Relaxed structures: Fm-3m CaTe(100) on P3221 SiO2(01-11)

5 cells of CaTe(100) on 3 of SiO2(01-11), with [031] along [10-1-1]; the film is strained by +2.8% and −3.8% in the plane and +0.4% along its normal. The learned potential PET-MAD placed the film on the substrate, for up to three pairs of terminations. DFT then relaxed up to 6 Å on each side of the interface, with the rest of the substrate held and the rest of the film rigid, and the same atoms of each slab alone.

The interface (30 Ca, 108 O, 54 Si and 30 Te atoms), relaxed in r2SCAN+rVV10:
222
Lattice="7.311 6.8404 0 -7.311 6.8404 0 0 0 50.4" pbc="T T F"
O -1.329 5.478 6.643
O 3.545 5.478 6.643
O 1.108 12.318 6.643
O -3.066 3.472 7.442
O 1.808 3.472 7.442
O -0.629 10.313 7.442
Si -2.143 4.816 7.757
Si 2.731 4.816 7.757
Si 0.294 11.656 7.757
O -0.113 1.616 7.907
O -2.55 8.456 7.907
O 2.324 8.456 7.907
Si 1.31 2.265 8.327
Si -1.127 9.106 8.327
Si 3.747 9.106 8.327
O -3.228 5.864 8.546
O 1.646 5.864 8.546
O -5.008 7.83 8.455
O -0.134 7.83 8.455
O 4.74 7.83 8.455
O -0.791 12.705 8.546
Si -3.504 7.403 8.612
Si 1.37 7.403 8.612
Si 6.244 7.403 8.612
O -1.294 4.306 9.115
O 3.58 4.306 9.115
O 1.143 11.146 9.115
O 1.1 2.708 9.888
O -1.337 9.549 9.888
O 3.537 9.549 9.888
O -0.722 0.84 10.558
Si -1.28 4.703 10.646
Si 3.594 4.703 10.646
O -3.159 7.68 10.558
O 1.715 7.68 10.558
Si 1.157 11.543 10.646
O -5.162 5.973 10.93
O -0.288 5.973 10.93
O 4.586 5.973 10.93
Si 0.173 2.236 11.08
Si -2.264 9.077 11.08
Si 2.61 9.077 11.08
O -2.695 5.136 11.281
O 2.179 5.136 11.281
O -0.258 11.976 11.281
O -0.857 3.386 11.509
Si -3.714 6.329 11.5
Si 1.16 6.329 11.5
Si 6.034 6.329 11.5
O -3.294 10.226 11.509
O 1.58 10.226 11.509
O 1.107 1.922 12.335
O -1.33 8.762 12.335
O 3.544 8.762 12.335
O -3.767 6.646 13.076
O 1.107 6.646 13.076
O 5.981 6.646 13.076
Si 1.132 2.183 13.931
Si -1.305 9.024 13.931
Si 3.569 9.024 13.931
O -0.762 5.115 14.079
O 4.112 5.115 14.079
O 1.675 11.955 14.079
O -2.782 3.445 14.251
O 2.092 3.444 14.251
O -0.345 10.285 14.251
Si -4.701 6.402 14.366
Si 0.173 6.402 14.366
Si 5.047 6.402 14.366
O -0.345 2.519 14.481
O -2.782 9.36 14.481
O 2.092 9.36 14.481
O -5.636 7.689 14.654
O -0.762 7.689 14.654
O 4.112 7.689 14.654
Si -1.305 3.78 14.802
Si 3.569 3.78 14.802
Si 1.132 10.621 14.802
O -3.767 6.158 15.657
O 1.107 6.158 15.657
O 5.981 6.158 15.657
O -1.33 4.042 16.397
O 3.544 4.042 16.397
O 1.107 10.882 16.397
Si -3.742 6.419 17.252
Si 1.132 6.419 17.252
Si 6.006 6.419 17.252
O 1.675 2.51 17.401
O -0.762 9.351 17.401
O 4.112 9.351 17.401
O -0.345 0.84 17.573
O -2.782 7.68 17.573
O 2.092 7.68 17.573
Si -2.264 3.797 17.688
Si 2.61 3.797 17.688
Si 0.173 10.638 17.688
O -5.219 6.755 17.803
O -0.345 6.755 17.803
O 4.529 6.755 17.803
O -3.199 5.085 17.975
O 1.675 5.085 17.975
O -0.762 11.925 17.975
Si 1.132 1.176 18.123
Si -1.305 8.016 18.123
Si 3.569 8.016 18.123
O -1.33 3.553 18.978
O 3.544 3.553 18.978
O 1.107 10.393 18.978
O 1.107 1.437 19.719
O -1.33 8.277 19.719
O 3.544 8.277 19.719
Si -1.314 3.806 20.563
Si 3.572 3.843 20.571
O 6.596 6.781 20.643
Si 1.136 10.676 20.576
O -0.37 5.085 20.816
O -3.196 6.746 20.757
O 1.619 6.755 20.758
O -5.214 5.085 20.945
O 4.543 5.106 20.851
Si 0.202 1.22 21.023
Si -2.274 8.047 21.006
Si 2.58 8.03 20.995
O -2.8 4.121 21.087
O 2.1 4.185 21.142
O -0.346 11.019 21.114
O -0.743 2.501 21.321
O -3.196 9.343 21.294
O 1.677 9.335 21.295
Si -1.29 12.31 21.383
Si -3.719 5.394 21.475
Si 1.074 5.401 21.453
O 3.475 7.734 22.306
O -1.341 7.819 22.312
O -6.132 7.874 22.299
O 6.021 5.886 22.933
O 0.873 5.563 23.036
O -3.626 5.593 23.069
O 4.343 4.2 23.919
Si 3.685 8.003 23.868
Si -5.97 8.075 23.896
Si -1.131 8.1 23.87
O 4.726 9.23 24.015
O -0.059 9.283 24.083
O 2.325 2.49 24.264
Si 5.3 5.484 24.322
O 1.93 10.955 24.318
O -0.101 1.582 24.535
Si -4.43 5.434 24.475
Si 0.251 5.407 24.531
O -0.767 4.127 24.643
O -5.401 6.738 24.553
O 4.19 6.68 24.649
O -2.532 8.542 24.628
O -0.725 6.763 24.7
O 2.308 8.35 24.679
Si -3.558 9.851 24.812
Si -1.266 2.628 24.921
Si 1.28 9.627 24.93
O -0.999 12.105 25.487
O 1.42 5.306 25.572
O -3.462 5.359 25.734
Ca -2.503 7.267 26.594
Ca 2.47 6.71 26.745
Te 5.364 8.643 27.253
Te -3.388 10.497 27.257
Te 0.943 9.529 27.378
Ca -0.588 12.378 27.534
Ca -3.608 4.413 27.801
Ca 0.907 3.069 27.892
Te -5.27 7.044 28.016
Te -0.627 5.639 28.155
Te 2.362 6.979 30.843
Te -0.718 12.416 30.859
Te 0.798 2.898 31.046
Te -3.644 4.186 31.007
Ca -5.016 6.996 31.035
Ca 3.729 4.226 31.117
Ca -0.674 5.672 31.104
Ca 5.2 8.349 31.076
Te -2.127 8.392 31.053
Ca 0.764 9.648 31.062
Ca 0.8 2.873 34.199
Ca -3.587 4.241 34.199
Te 3.724 4.242 34.199
Te -0.662 5.61 34.199
Te -5.049 6.978 34.199
Ca 2.262 6.978 34.199
Ca -2.124 8.346 34.199
Te 5.187 8.346 34.199
Te 0.8 9.714 34.199
Ca -0.662 12.45 34.199
Te 0.8 2.873 37.392
Te -3.587 4.241 37.392
Ca 3.724 4.242 37.392
Ca -0.662 5.61 37.392
Ca -5.049 6.978 37.392
Te 2.262 6.978 37.392
Te -2.124 8.346 37.392
Ca 5.187 8.346 37.392
Ca 0.8 9.714 37.392
Te -0.662 12.45 37.392
Te 3.724 4.244 40.547
Te -0.662 5.612 40.547
Te -5.049 6.98 40.547
Te 5.186 8.348 40.547
Te 0.8 9.716 40.547
Ca 0.806 2.877 40.603
Ca -3.58 4.245 40.603
Ca 2.269 6.981 40.603
Ca -2.118 8.35 40.603
Ca -0.656 12.454 40.603
Ca 3.729 4.245 43.644
Ca -0.658 5.613 43.644
Ca -5.044 6.981 43.644
Ca 5.191 8.349 43.644
Ca 0.805 9.717 43.644
Te 0.803 2.878 43.816
Te -3.583 4.246 43.816
Te 2.266 6.982 43.816
Te -2.121 8.35 43.816
Te -0.659 12.454 43.816

The strained slab of Fm-3m CaTe(100) alone (30 Ca and 30 Te atoms), relaxed in r2SCAN+rVV10:
60
Lattice="7.311 6.8404 0 -7.311 6.8404 0 0 0 30.24" pbc="T T F"
Te 3.736 4.247 7.104
Te -0.653 5.617 7.098
Te -5.039 6.987 7.104
Te 5.198 8.356 7.1
Te 0.813 9.72 7.103
Ca 0.812 2.882 7.275
Ca -3.575 4.252 7.273
Ca 2.275 6.981 7.276
Ca -2.11 8.349 7.279
Ca -0.65 12.456 7.277
Ca 3.734 4.248 10.313
Ca -0.652 5.616 10.313
Ca -5.04 6.984 10.313
Ca 5.196 8.352 10.312
Ca 0.81 9.72 10.313
Te 0.807 2.881 10.37
Te -3.579 4.249 10.369
Te 2.27 6.985 10.368
Te -2.117 8.352 10.373
Te -0.655 12.457 10.371
Ca 0.808 2.879 13.525
Ca -3.579 4.247 13.525
Te 3.732 4.247 13.525
Te -0.654 5.615 13.525
Te -5.041 6.983 13.525
Ca 2.27 6.983 13.525
Ca -2.117 8.351 13.525
Te 5.194 8.351 13.525
Te 0.808 9.719 13.525
Ca -0.654 12.455 13.525
Te 0.808 2.879 16.717
Te -3.579 4.247 16.717
Ca 3.732 4.247 16.717
Ca -0.654 5.615 16.717
Ca -5.041 6.983 16.717
Te 2.27 6.983 16.717
Te -2.117 8.351 16.717
Ca 5.194 8.351 16.717
Ca 0.808 9.719 16.717
Te -0.654 12.455 16.717
Ca 0.814 2.882 19.928
Te 3.732 4.249 19.872
Ca -3.572 4.25 19.928
Te -0.654 5.617 19.872
Te -5.041 6.985 19.872
Ca 2.277 6.987 19.928
Ca -2.11 8.355 19.928
Te 5.194 8.354 19.872
Te 0.808 9.722 19.872
Ca -0.648 12.459 19.928
Ca 3.737 4.25 22.969
Ca -0.65 5.618 22.969
Ca -5.036 6.986 22.969
Ca 5.199 8.354 22.969
Ca 0.813 9.722 22.969
Te 0.811 2.883 23.142
Te -3.575 4.251 23.142
Te 2.274 6.987 23.142
Te -2.113 8.355 23.142
Te -0.651 12.459 23.142
